Relaxed structures from a DFT study of interstitial H near the interface of Al2O3 on GaN(0001)

They can include metastable forms and reference structures, such as a clean host or a free molecule. Learned potentials proposed many of the starting structures, and made any amorphous part.

A periodic cell (Al52Ga75H5N75O79, charge -1), relaxed in r2SCAN:
286
Lattice="11.4785 0 0 -0.4415 11.47 0 -0.3313 -0.3754 23.6772" pbc="T T T"
N 7.863 5.488 0.047
N 8.746 2.459 0.13
N 2.534 3.999 0.056
N 10.957 4.785 0.135
N 6.97 8.555 0.094
N 0.821 10.081 0.053
N 6.545 0.166 0.21
N 0.34 1.683 0.18
N 4.753 6.265 0.161
N 3.917 9.356 0.171
N 9.138 10.879 0.188
N 1.688 7.056 0.253
N 10.043 7.821 0.311
Ga 5.168 1.475 0.664
Ga 2.167 2.187 0.674
Ga 7.357 3.733 0.68
Ga 4.313 4.466 0.735
Ga 6.563 6.763 0.743
Ga 2.561 10.618 0.743
Ga 10.945 11.322 0.745
Ga 8.314 0.713 0.814
Ga 10.483 3.006 0.769
Ga 1.235 5.232 0.789
Ga 9.576 5.998 0.807
Ga 3.486 7.569 0.806
Ga 0.342 8.351 0.83
Ga 8.677 9.094 0.842
Ga 5.685 9.816 0.794
N 5.185 1.44 2.659
N 2.11 2.199 2.658
N 10.501 2.972 2.722
N 7.392 3.729 2.681
N 4.303 4.49 2.706
N 1.225 5.261 2.74
N 6.528 6.789 2.717
N 3.433 7.561 2.749
N 5.648 9.851 2.743
N 2.541 10.618 2.709
N 10.943 11.37 2.707
N 8.288 0.687 2.755
N 9.607 6.011 2.761
N 0.35 8.326 2.769
N 8.717 9.093 2.782
Ga 6.509 0.18 3.347
Ga 3.428 0.935 3.328
Ga 0.349 1.689 3.338
Ga 5.635 3.216 3.324
Ga 2.544 3.973 3.35
Ga 4.762 6.273 3.346
Ga 8.722 2.48 3.356
Ga 10.939 4.749 3.385
Ga 7.832 5.5 3.357
Ga 1.669 7.042 3.388
Ga 10.048 7.805 3.376
Ga 6.956 8.567 3.388
Ga 3.87 9.354 3.359
Ga 0.786 10.113 3.382
Ga 9.175 10.88 3.378
N 6.509 0.179 5.304
N 3.41 0.936 5.292
N 0.333 1.691 5.305
N 8.727 2.473 5.319
N 5.632 3.228 5.29
N 2.527 3.985 5.315
N 10.928 4.751 5.344
N 7.834 5.517 5.315
N 4.749 6.29 5.307
N 1.651 7.042 5.341
N 10.046 7.808 5.335
N 6.957 8.583 5.337
N 3.856 9.352 5.315
N 0.768 10.105 5.333
N 9.175 10.877 5.331
Ga 8.283 0.682 5.944
Ga 5.174 1.449 5.928
Ga 4.302 4.501 5.923
Ga 3.42 7.564 5.947
Ga 5.625 9.864 5.944
Ga 11.377 -0.085 5.983
Ga 2.087 2.201 5.962
Ga 10.495 2.963 5.973
Ga 7.394 3.74 5.954
Ga 1.21 5.26 5.987
Ga 9.593 6.026 5.969
Ga 6.518 6.795 5.953
Ga 0.327 8.321 5.981
Ga 8.732 9.092 5.971
Ga 2.53 10.626 5.957
N -0.096 -0.092 7.941
N 8.288 0.675 7.894
N 5.154 1.455 7.874
N 2.07 2.205 7.924
N 10.496 2.959 7.939
N 7.393 3.747 7.912
N 4.292 4.515 7.872
N 9.577 6.028 7.926
N 6.521 6.814 7.903
N 3.406 7.57 7.9
N 0.319 8.313 7.94
N 8.742 9.094 7.926
N 5.615 9.875 7.892
N 2.509 10.626 7.907
N 1.191 5.264 7.962
Ga 6.504 0.206 8.503
Ga 8.716 2.455 8.544
Ga 5.61 3.235 8.504
Ga 2.547 3.982 8.54
Ga 4.751 6.302 8.502
Ga 6.959 8.615 8.526
Ga 3.841 9.364 8.525
Ga 3.398 0.932 8.555
Ga 0.322 1.673 8.626
Ga 10.874 4.756 8.586
Ga 7.818 5.535 8.589
Ga 1.652 7.061 8.576
Ga 10.037 7.793 8.601
Ga 0.764 10.086 8.608
Ga 9.175 10.882 8.583
N 6.491 0.26 10.427
N 5.595 3.249 10.437
N 4.76 6.324 10.428
N 3.371 0.931 10.502
N 8.71 2.461 10.482
N 2.567 3.984 10.501
N 6.958 8.672 10.465
N 3.826 9.38 10.463
N 9.192 10.891 10.531
N 0.308 1.645 10.623
N 10.831 4.764 10.562
N 7.775 5.548 10.568
N 1.664 7.041 10.564
N 10.025 7.767 10.559
N 0.765 10.027 10.57
Ga 1.187 5.225 11.001
Ga 5.605 9.963 11.011
Ga 5.141 1.483 11.098
Ga 7.355 3.718 11.068
Ga 4.345 4.56 11.082
Ga 6.474 6.895 11.134
Ga 3.459 7.594 11.086
Ga 8.738 9.124 11.133
Ga 8.253 0.675 11.18
Ga 2.092 2.212 11.184
Ga 10.44 2.945 11.151
Ga 2.505 10.619 11.191
Ga 9.494 6.047 11.336
Ga 0.298 8.251 11.26
Ga -0.537 11.278 11.314
H 8.248 0.594 12.711
O 1.026 5.052 12.827
O 5.31 10.206 12.811
O 4.886 1.667 12.926
O 7.267 3.339 12.88
O 4.738 4.726 12.925
O 3.9 7.536 12.881
O 6.52 7.48 12.908
O 1.802 2.46 13.016
O 9.011 9.007 12.97
O 2.497 10.874 13.038
O 10.353 3.057 13.089
O -0.292 10.725 13.114
O 8.988 6.209 13.208
O 0.139 7.865 13.152
Al 5.217 8.663 13.716
Al 5.55 3.178 13.765
Al 0.48 3.614 13.771
Al 8.082 7.747 13.779
Al 4.562 -0.207 13.88
Al 8.685 2.978 13.928
Al 4.066 6.073 13.948
Al 0.808 6.42 13.924
Al 10.514 9.248 14.114
Al 1.131 11.067 14.327
Al 2.73 2.322 14.541
O 2.409 6.251 14.674
O 8.695 1.398 14.763
H 4.887 7.537 14.816
O 4.109 3.31 14.918
O -0.296 5.329 14.878
O 4.216 9.673 14.893
Al 9.329 5.829 15.005
O 6.937 8.593 15.019
O 5.597 0.588 15.085
O 3.096 0.673 15.142
O 0.473 0.755 15.235
O 6.679 3.019 15.245
O 8.933 4.121 15.2
O 9.482 7.717 15.232
O 0.667 9.531 15.211
O 1.316 3.155 15.318
O 9.421 10.299 15.261
Al 10.176 0.551 15.39
O 4.753 5.693 15.587
Al 7.091 1.24 15.657
O 7.458 6.022 15.759
Al 6.022 7.032 15.879
Al 7.945 9.667 16.039
Al 7.437 4.261 16.343
Al 2.57 6.494 16.428
Al 4.58 0.949 16.542
Al 4.387 4.132 16.56
Al 4.109 9.288 16.57
O 7.304 11.192 16.556
Al 0.657 2.067 16.664
Al -0.087 5.244 16.679
O 2.726 8.228 16.734
O 10.364 1.6 16.81
O 0.826 6.751 16.774
Al 0.977 8.789 16.808
O 9.756 5.906 16.995
O 3.88 2.477 17.247
Al 9.483 7.683 17.228
O 5.289 8.006 17.224
O 6.219 1.503 17.304
O 0.181 3.723 17.527
O 5.961 4.452 17.458
O 3.077 5.162 17.464
O 10.782 8.856 17.462
O 4.044 10.818 17.473
O 8.059 8.739 17.555
O 8.551 3.851 17.78
Al 7.183 0.361 18.116
O 1.639 1.443 18.06
Al 9.52 2.456 18.058
O 1.542 9.77 18.41
O 8.554 1.15 18.792
Al 9.062 5.342 18.763
Al 3.351 2.341 18.919
Al 5.062 7.625 18.965
Al 1.7 -0.019 19.098
O 9.618 7.139 19.079
Al 10.516 9.533 19.055
O 6.066 10.584 19.137
O -0.045 -0.251 19.198
Al 5.884 4.592 19.234
Al 0.343 3.521 19.397
Al 2.893 5.319 19.352
O 4.617 5.974 19.384
O 1.625 6.645 19.441
O 3.779 8.795 19.394
Al 7.405 9.357 19.402
Al 4.235 10.616 19.363
O 10.592 2.262 19.471
O 2.171 3.639 19.468
O 10.715 4.969 19.506
O 3.475 0.585 19.565
Al 1.964 8.443 19.639
O 8.938 10.18 19.579
Al 9.955 0.556 19.731
O 4.832 3.218 19.723
O 7.539 5.13 19.753
O 6.534 7.915 19.812
Al -0.236 6.699 19.862
O 0.117 8.534 20.082
O 1.644 -0.331 21.106
O 0.53 3.615 21.336
O 3.031 5.165 21.308
O 4.04 10.609 21.307
O 9.398 0.673 21.445
O 6.753 2.062 21.372
O 7.311 9.645 21.412
O 5.797 4.759 21.546
O 2.072 8.62 21.461
O 3.425 2.253 21.587
Al 5.25 2.912 21.565
O 8.978 3.845 21.606
O 10.81 6.332 21.601
Al 3.198 0.434 21.661
Al 7.603 5.109 21.661
O 8.043 6.885 21.726
O 4.854 7.632 21.704
Al 2.251 3.63 21.812
Al 6.656 8.059 21.762
O 10.105 9.24 21.826
Al 0.513 9.572 21.787
Al 8.371 2.126 21.922
Al 10.616 4.524 21.925
Al 4.479 5.897 21.972
Al 3.701 8.988 21.989
Al 8.755 10.427 21.988
Al 9.632 7.529 22.162
H -0.031 1.306 22.837
H 6.244 -0.237 22.864
H 1.352 6.703 22.91
N 3.106 0.493 23.648
N 5.269 2.858 23.66

A periodic cell (Al52Ga75H5N75O79, charge -1), relaxed in r2SCAN:
286
Lattice="11.4785 0 0 -0.4415 11.47 0 -0.3313 -0.3754 23.6772" pbc="T T T"
N 3.464 0.901 0.007
N 5.635 3.245 0.01
N 8.78 2.452 0.109
N 2.552 4.013 0.118
N 10.99 4.797 0.096
N 7.903 5.5 0.051
N 7.006 8.551 0.146
N 0.824 10.122 0.096
N 6.57 0.174 0.225
N 0.37 1.699 0.201
N 4.783 6.262 0.18
N 3.933 9.366 0.178
N 1.715 7.074 0.253
N 10.095 7.839 0.268
N 9.19 10.881 0.273
Ga 5.196 1.489 0.687
Ga 2.191 2.198 0.72
Ga 7.4 3.739 0.676
Ga 8.334 0.728 0.836
Ga 10.511 3.025 0.752
Ga 4.346 4.473 0.764
Ga 1.246 5.257 0.797
Ga 9.621 6.013 0.784
Ga 6.59 6.752 0.768
Ga 3.516 7.578 0.81
Ga 0.379 8.372 0.834
Ga 5.7 9.824 0.802
Ga 2.593 10.639 0.755
Ga 10.987 11.36 0.815
Ga 8.725 9.076 0.871
N 5.215 1.453 2.677
N 2.138 2.214 2.69
N 10.53 2.989 2.713
N 7.426 3.739 2.68
N 4.334 4.5 2.727
N 1.251 5.28 2.744
N 9.643 6.03 2.743
N 6.557 6.797 2.732
N 5.676 9.865 2.75
N 2.572 10.636 2.722
N 8.315 0.7 2.769
N 3.464 7.574 2.754
N 0.381 8.346 2.772
N 8.753 9.099 2.799
N 10.975 11.394 2.754
Ga 3.46 0.95 3.349
Ga 5.669 3.228 3.335
Ga 6.535 0.193 3.36
Ga 0.376 1.718 3.362
Ga 8.756 2.494 3.36
Ga 2.572 3.993 3.36
Ga 10.966 4.764 3.38
Ga 7.871 5.511 3.351
Ga 4.789 6.285 3.355
Ga 1.7 7.058 3.39
Ga 10.086 7.814 3.383
Ga 6.982 8.58 3.392
Ga 3.899 9.368 3.366
Ga 0.822 10.129 3.399
Ga 9.201 10.894 3.393
N 6.535 0.195 5.313
N 3.443 0.955 5.308
N 0.365 1.715 5.32
N 8.76 2.485 5.319
N 5.661 3.24 5.298
N 2.557 4.002 5.319
N 10.961 4.765 5.335
N 7.868 5.532 5.305
N 4.777 6.305 5.311
N 1.683 7.059 5.339
N 10.08 7.822 5.333
N 6.982 8.603 5.338
N 3.886 9.372 5.32
N 0.803 10.125 5.345
N 9.201 10.897 5.342
Ga 5.205 1.463 5.949
Ga 7.426 3.754 5.945
Ga 4.33 4.516 5.927
Ga 6.548 6.809 5.942
Ga 3.451 7.584 5.948
Ga -0.071 -0.063 5.984
Ga 8.303 0.699 5.953
Ga 2.123 2.223 5.974
Ga 10.524 2.983 5.976
Ga 1.242 5.277 5.984
Ga 9.628 6.038 5.958
Ga 0.362 8.338 5.977
Ga 8.76 9.106 5.961
Ga 5.651 9.884 5.954
Ga 2.566 10.647 5.971
N -0.065 -0.064 7.939
N 8.297 0.694 7.904
N 5.185 1.47 7.897
N 2.11 2.231 7.933
N 10.526 2.979 7.936
N 7.424 3.76 7.893
N 4.318 4.533 7.872
N 9.617 6.038 7.905
N 6.551 6.83 7.886
N 3.438 7.596 7.895
N 0.355 8.335 7.927
N 8.77 9.11 7.907
N 5.638 9.899 7.902
N 2.548 10.655 7.92
N 1.226 5.281 7.952
Ga 8.745 2.475 8.536
Ga 5.644 3.257 8.499
Ga 4.778 6.321 8.488
Ga 6.983 8.633 8.505
Ga 3.869 9.383 8.543
Ga 9.197 10.902 8.549
Ga 6.519 0.219 8.553
Ga 3.428 0.961 8.587
Ga 0.363 1.706 8.619
Ga 2.575 4.008 8.558
Ga 10.917 4.775 8.581
Ga 7.854 5.546 8.552
Ga 1.686 7.077 8.565
Ga 10.07 7.807 8.565
Ga 0.801 10.109 8.59
N 5.636 3.281 10.419
N 4.785 6.346 10.409
N 6.986 8.683 10.434
N 6.49 0.26 10.501
N 3.393 0.97 10.543
N 8.741 2.479 10.472
N 2.594 4.02 10.524
N 7.821 5.552 10.508
N 1.698 7.066 10.534
N 10.061 7.776 10.509
N 3.847 9.397 10.487
N 0.802 10.061 10.545
N 9.209 10.912 10.488
N 0.357 1.693 10.611
N 10.885 4.777 10.552
Ga 1.222 5.272 11.043
Ga 10.475 2.968 11.139
Ga 7.392 3.745 11.053
Ga 4.382 4.582 11.072
Ga 6.52 6.884 11.067
Ga 3.483 7.601 11.095
Ga 8.77 9.131 11.058
Ga 5.633 9.932 11.061
Ga -0.076 -0.135 11.215
Ga 8.285 0.692 11.16
Ga 5.157 1.545 11.161
Ga 2.126 2.266 11.243
Ga 0.334 8.274 11.204
Ga 2.532 10.652 11.197
Ga 9.539 6.044 11.277
H 8.343 0.641 12.693
O 6.595 7.388 12.828
O 4.841 1.944 12.921
O 7.308 3.396 12.877
O 4.75 4.775 12.913
O 1.063 5.182 12.872
O 3.834 7.461 12.9
O 9.055 8.999 12.888
O 5.321 9.951 12.878
O -0.289 10.874 13.008
O 1.808 2.574 13.09
O 10.372 3.06 13.064
O 9.027 6.128 13.118
O 0.182 7.966 13.079
O 2.547 10.912 13.084
Al 5.588 3.318 13.739
Al 8.158 7.69 13.676
Al 0.446 3.731 13.815
Al 5.274 8.323 13.809
Al 8.713 2.896 13.865
Al 10.574 9.368 13.914
Al 4.153 10.829 13.92
Al 3.967 6.017 13.957
Al 0.788 6.541 14.041
Al 1.538 -0.146 14.25
Al 2.735 2.53 14.631
O 8.59 1.334 14.745
O -0.335 5.235 14.831
Al 9.287 5.716 14.929
O 2.407 6.143 14.851
O 6.913 8.614 14.857
O 5.441 0.439 15.011
O 4.078 3.664 15.01
O 5.076 6.828 15.03
O 4.161 9.357 14.954
O 0.303 0.905 15.099
O 9.458 7.576 15.109
O 0.64 9.806 15.068
O 2.912 0.86 15.249
O 6.584 2.96 15.242
O 8.942 3.985 15.184
O 9.401 10.238 15.16
Al 10.063 0.494 15.364
O 1.25 3.248 15.437
H 0.424 7.439 15.411
Al 6.95 1.146 15.592
O 7.472 5.892 15.702
Al 7.93 9.619 15.932
Al 6.455 7.297 16.125
Al 7.448 4.176 16.315
Al 0.765 8.693 16.364
Al 4.414 0.82 16.5
O 7.216 11.081 16.538
Al -0.193 4.894 16.609
Al 2.357 6.368 16.616
Al 3.945 9.1 16.649
Al 0.541 1.901 16.66
Al 4.389 3.955 16.746
O 10.263 1.26 16.917
O 9.724 5.754 16.926
O 2.416 8.172 16.873
Al 9.515 7.532 17.037
O 7.897 8.272 17.108
O 6.08 1.393 17.204
O 3.793 2.378 17.287
O 0.806 6.085 17.288
O 5.229 8 17.334
O 10.773 8.806 17.341
O 5.953 4.475 17.413
O 3.877 10.711 17.405
O -0.193 3.4 17.534
O 3.343 5.21 17.48
O 8.491 3.752 17.787
Al 7.069 0.319 18.091
O 1.446 1.373 18.123
Al 9.554 2.391 18.054
Al 9.08 5.289 18.701
O 8.438 1.124 18.789
O 9.674 7.121 18.942
Al 3.378 2.371 19.004
Al 10.321 9.277 19.037
O 1.942 10.023 18.982
Al 5.112 7.62 19.072
Al 5.936 4.608 19.229
O 5.811 10.696 19.204
Al 1.538 0.048 19.316
O 2.144 3.66 19.342
O 8.701 10.059 19.332
Al 3.793 10.541 19.31
O -0.596 10.965 19.293
Al 0.317 3.371 19.395
Al 2.972 5.295 19.421
O 10.705 4.864 19.499
O 4.714 5.962 19.494
O 3.791 8.648 19.547
O 10.539 2.116 19.553
O 1.757 6.598 19.59
Al 9.848 0.418 19.657
O 3.398 0.732 19.681
O 4.85 3.263 19.707
O 7.573 5.161 19.732
Al -0.138 6.595 19.708
Al 1.953 8.405 19.734
Al 7.089 9.668 19.828
O 6.548 8.042 19.931
O 0.124 8.41 19.908
O 1.515 -0.134 21.268
O 0.575 3.559 21.328
O 3.095 5.095 21.343
O 3.893 10.601 21.314
O 9.336 0.584 21.407
O 6.755 2.061 21.38
O 10.839 6.305 21.51
O 3.464 2.32 21.644
Al 5.275 2.933 21.602
O 8.992 3.832 21.595
O 5.857 4.749 21.578
O 1.967 8.657 21.555
O 7.279 9.734 21.609
Al 3.185 0.499 21.691
Al 7.65 5.117 21.662
O 8.081 6.909 21.731
O 10.121 9.264 21.732
O 4.871 7.629 21.789
Al 8.385 2.105 21.887
Al 2.262 3.632 21.913
Al 10.647 4.511 21.859
Al 6.674 8.048 21.872
Al 0.506 9.699 21.852
Al 4.526 5.882 21.985
Al 3.655 8.976 21.978
Al 9.707 7.512 22.106
Al 8.802 10.442 22.128
H 6.268 -0.216 22.88
H 0.041 1.288 22.856
H 1.371 6.736 22.91

A periodic cell (Al52Ga75H5N75O79, charge -1), relaxed in HSE06:
286
Lattice="11.4785 0 0 -0.4415 11.47 0 -0.3313 -0.3754 23.6772" pbc="T T T"
N 3.466 0.904 0.012
N 5.635 3.249 0.018
N 8.782 2.454 0.117
N 2.553 4.015 0.117
N 10.992 4.798 0.098
N 7.904 5.502 0.056
N 7.005 8.554 0.149
N 0.825 10.127 0.111
N 6.571 0.176 0.231
N 0.371 1.702 0.21
N 4.782 6.266 0.186
N 3.932 9.368 0.177
N 1.714 7.077 0.26
N 10.097 7.842 0.266
N 9.193 10.883 0.271
Ga 5.198 1.492 0.69
Ga 2.192 2.202 0.723
Ga 7.401 3.741 0.678
Ga 8.336 0.727 0.838
Ga 10.512 3.029 0.757
Ga 4.345 4.476 0.765
Ga 1.248 5.26 0.798
Ga 9.623 6.016 0.782
Ga 6.59 6.754 0.768
Ga 3.515 7.581 0.814
Ga 0.378 8.374 0.839
Ga 5.699 9.825 0.802
Ga 2.596 10.643 0.76
Ga 10.986 11.365 0.822
Ga 8.726 9.079 0.868
N 5.216 1.456 2.68
N 2.139 2.217 2.693
N 10.53 2.992 2.717
N 7.427 3.742 2.682
N 4.334 4.503 2.729
N 1.252 5.282 2.745
N 9.643 6.033 2.742
N 6.558 6.799 2.732
N 2.574 10.639 2.725
N 8.316 0.702 2.771
N 3.464 7.577 2.757
N 0.381 8.348 2.775
N 8.753 9.102 2.797
N 5.675 9.867 2.75
N 10.974 11.396 2.76
Ga 5.67 3.231 3.336
Ga 7.872 5.514 3.35
Ga 6.535 0.194 3.361
Ga 3.461 0.953 3.351
Ga 0.377 1.721 3.364
Ga 8.756 2.497 3.361
Ga 2.572 3.995 3.361
Ga 10.967 4.768 3.381
Ga 4.79 6.288 3.356
Ga 1.7 7.06 3.391
Ga 10.085 7.817 3.384
Ga 6.983 8.582 3.391
Ga 3.9 9.37 3.369
Ga 0.823 10.131 3.401
Ga 9.201 10.895 3.395
N 6.535 0.198 5.313
N 3.443 0.958 5.31
N 0.366 1.717 5.321
N 8.76 2.487 5.32
N 5.661 3.243 5.299
N 2.558 4.005 5.32
N 10.961 4.768 5.335
N 7.869 5.535 5.304
N 4.777 6.308 5.311
N 1.684 7.061 5.34
N 10.08 7.825 5.334
N 6.983 8.605 5.337
N 3.886 9.374 5.322
N 0.804 10.127 5.346
N 9.201 10.899 5.343
Ga 5.205 1.465 5.949
Ga 7.425 3.757 5.943
Ga 4.33 4.519 5.927
Ga 6.549 6.812 5.942
Ga 3.452 7.586 5.949
Ga -0.071 -0.061 5.984
Ga 8.303 0.701 5.953
Ga 2.123 2.225 5.974
Ga 10.524 2.986 5.975
Ga 1.242 5.279 5.984
Ga 9.629 6.04 5.957
Ga 0.362 8.34 5.977
Ga 8.76 9.108 5.961
Ga 5.652 9.886 5.954
Ga 2.566 10.649 5.971
N -0.065 -0.062 7.939
N 8.297 0.697 7.903
N 5.185 1.472 7.896
N 2.109 2.233 7.933
N 10.526 2.982 7.934
N 7.423 3.763 7.89
N 4.318 4.535 7.872
N 9.617 6.04 7.904
N 6.551 6.832 7.886
N 3.438 7.597 7.896
N 0.356 8.337 7.927
N 8.769 9.112 7.907
N 5.639 9.901 7.901
N 2.548 10.657 7.919
N 1.226 5.283 7.952
Ga 8.745 2.48 8.531
Ga 5.644 3.26 8.497
Ga 7.854 5.548 8.55
Ga 4.778 6.322 8.488
Ga 6.983 8.635 8.504
Ga 3.87 9.385 8.541
Ga 9.197 10.904 8.548
Ga 6.519 0.221 8.55
Ga 3.428 0.963 8.586
Ga 0.362 1.708 8.618
Ga 2.575 4.01 8.557
Ga 10.917 4.777 8.58
Ga 1.686 7.079 8.563
Ga 10.07 7.809 8.563
Ga 0.801 10.111 8.589
N 5.634 3.284 10.417
N 4.787 6.346 10.41
N 6.986 8.687 10.432
N 6.49 0.261 10.499
N 3.391 0.972 10.541
N 8.741 2.486 10.465
N 2.592 4.022 10.523
N 10.883 4.78 10.549
N 7.819 5.554 10.506
N 1.699 7.065 10.532
N 10.061 7.777 10.506
N 3.847 9.399 10.484
N 0.803 10.061 10.544
N 9.21 10.913 10.487
N 0.355 1.694 10.609
Ga 1.22 5.272 11.042
Ga 8.286 0.7 11.147
Ga 10.473 2.971 11.138
Ga 7.39 3.746 11.051
Ga 4.38 4.583 11.075
Ga 6.521 6.888 11.065
Ga 3.485 7.602 11.09
Ga 8.77 9.132 11.056
Ga 5.631 9.934 11.061
Ga -0.074 -0.135 11.213
Ga 5.157 1.547 11.155
Ga 2.123 2.268 11.24
Ga 0.334 8.273 11.201
Ga 2.532 10.654 11.196
Ga 9.537 6.047 11.274
H 8.352 0.671 12.687
O 6.601 7.394 12.824
O 4.844 1.941 12.914
O 7.303 3.395 12.872
O 4.737 4.77 12.921
O 1.053 5.176 12.87
O 3.843 7.465 12.893
O 9.061 8.994 12.886
O 5.315 9.951 12.877
O -0.282 10.869 13.005
O 1.808 2.573 13.087
O 10.368 3.058 13.062
O 9.028 6.132 13.117
O 0.184 7.959 13.074
O 2.548 10.907 13.084
Al 5.582 3.31 13.74
Al 8.162 7.688 13.675
Al 0.444 3.724 13.814
Al 5.279 8.326 13.806
Al 8.704 2.893 13.863
Al 10.58 9.366 13.909
Al 4.15 10.825 13.923
Al 3.971 6.03 13.952
Al 0.783 6.53 14.035
Al 1.539 -0.16 14.255
Al 2.73 2.516 14.628
O 8.594 1.331 14.742
O -0.335 5.225 14.831
O 2.409 6.144 14.843
Al 9.282 5.715 14.93
O 6.918 8.613 14.853
O 5.44 0.436 15.009
O 4.079 3.636 15.018
O 5.079 6.837 15.025
O 4.166 9.357 14.956
O 0.309 0.888 15.108
O 9.449 7.572 15.112
O 0.635 9.789 15.063
O 2.914 0.85 15.249
O 6.589 2.954 15.237
O 8.932 3.988 15.176
O 9.406 10.236 15.153
Al 10.065 0.491 15.363
O 1.246 3.232 15.431
H 0.402 7.421 15.405
Al 6.952 1.14 15.586
O 7.466 5.892 15.715
Al 7.94 9.613 15.922
Al 6.456 7.303 16.121
Al 7.446 4.173 16.312
Al 0.755 8.671 16.355
Al 4.42 0.813 16.501
O 7.227 11.076 16.526
Al -0.196 4.896 16.609
Al 2.357 6.361 16.61
Al 3.943 9.095 16.648
Al 0.542 1.899 16.661
Al 4.386 3.938 16.751
O 10.266 1.269 16.908
O 9.721 5.746 16.917
O 2.411 8.168 16.862
Al 9.506 7.522 17.039
O 7.894 8.275 17.105
O 6.086 1.378 17.196
O 3.799 2.363 17.302
O 0.804 6.089 17.28
O 5.224 7.996 17.335
O 10.765 8.798 17.337
O 5.95 4.457 17.415
O 3.875 10.704 17.409
O -0.186 3.402 17.531
O 3.34 5.201 17.475
O 8.493 3.748 17.783
Al 7.077 0.304 18.079
O 1.436 1.383 18.138
Al 9.555 2.388 18.05
Al 9.08 5.277 18.7
O 8.444 1.112 18.777
O 9.665 7.095 18.931
Al 3.384 2.372 19.018
Al 10.332 9.288 19.028
O 1.939 10.024 18.993
Al 5.106 7.624 19.075
Al 5.935 4.607 19.227
O 5.822 10.688 19.199
Al 1.54 0.053 19.324
O 8.712 10.053 19.343
Al 3.782 10.535 19.312
O -0.594 10.97 19.297
Al 0.321 3.363 19.389
O 2.15 3.659 19.355
Al 2.974 5.295 19.422
O 10.533 2.117 19.55
O 10.708 4.855 19.495
O 4.714 5.962 19.486
O 1.756 6.595 19.589
O 3.782 8.645 19.553
Al 9.847 0.42 19.658
O 3.392 0.731 19.687
O 4.853 3.266 19.717
O 7.572 5.148 19.735
Al -0.144 6.586 19.695
Al 1.941 8.403 19.737
Al 7.096 9.665 19.83
O 6.54 8.046 19.938
O 0.116 8.393 19.884
O 1.515 -0.129 21.277
O 0.577 3.559 21.328
O 3.1 5.096 21.344
O 3.886 10.6 21.311
O 9.332 0.586 21.407
O 6.758 2.076 21.394
O 10.832 6.301 21.502
O 3.468 2.32 21.645
Al 5.277 2.943 21.611
O 8.995 3.833 21.604
O 5.857 4.756 21.586
O 1.953 8.661 21.556
O 7.29 9.728 21.61
Al 3.184 0.499 21.693
Al 7.651 5.116 21.665
O 8.081 6.909 21.733
O 10.137 9.266 21.738
O 4.867 7.63 21.792
Al 8.386 2.109 21.897
Al 2.265 3.634 21.907
Al 10.65 4.511 21.858
Al 6.673 8.048 21.875
Al 0.511 9.715 21.874
Al 4.526 5.884 21.992
Al 3.647 8.976 21.973
Al 9.71 7.512 22.103
Al 8.81 10.441 22.124
H 6.27 -0.214 22.889
H 0.041 1.292 22.868
H 1.368 6.74 22.919
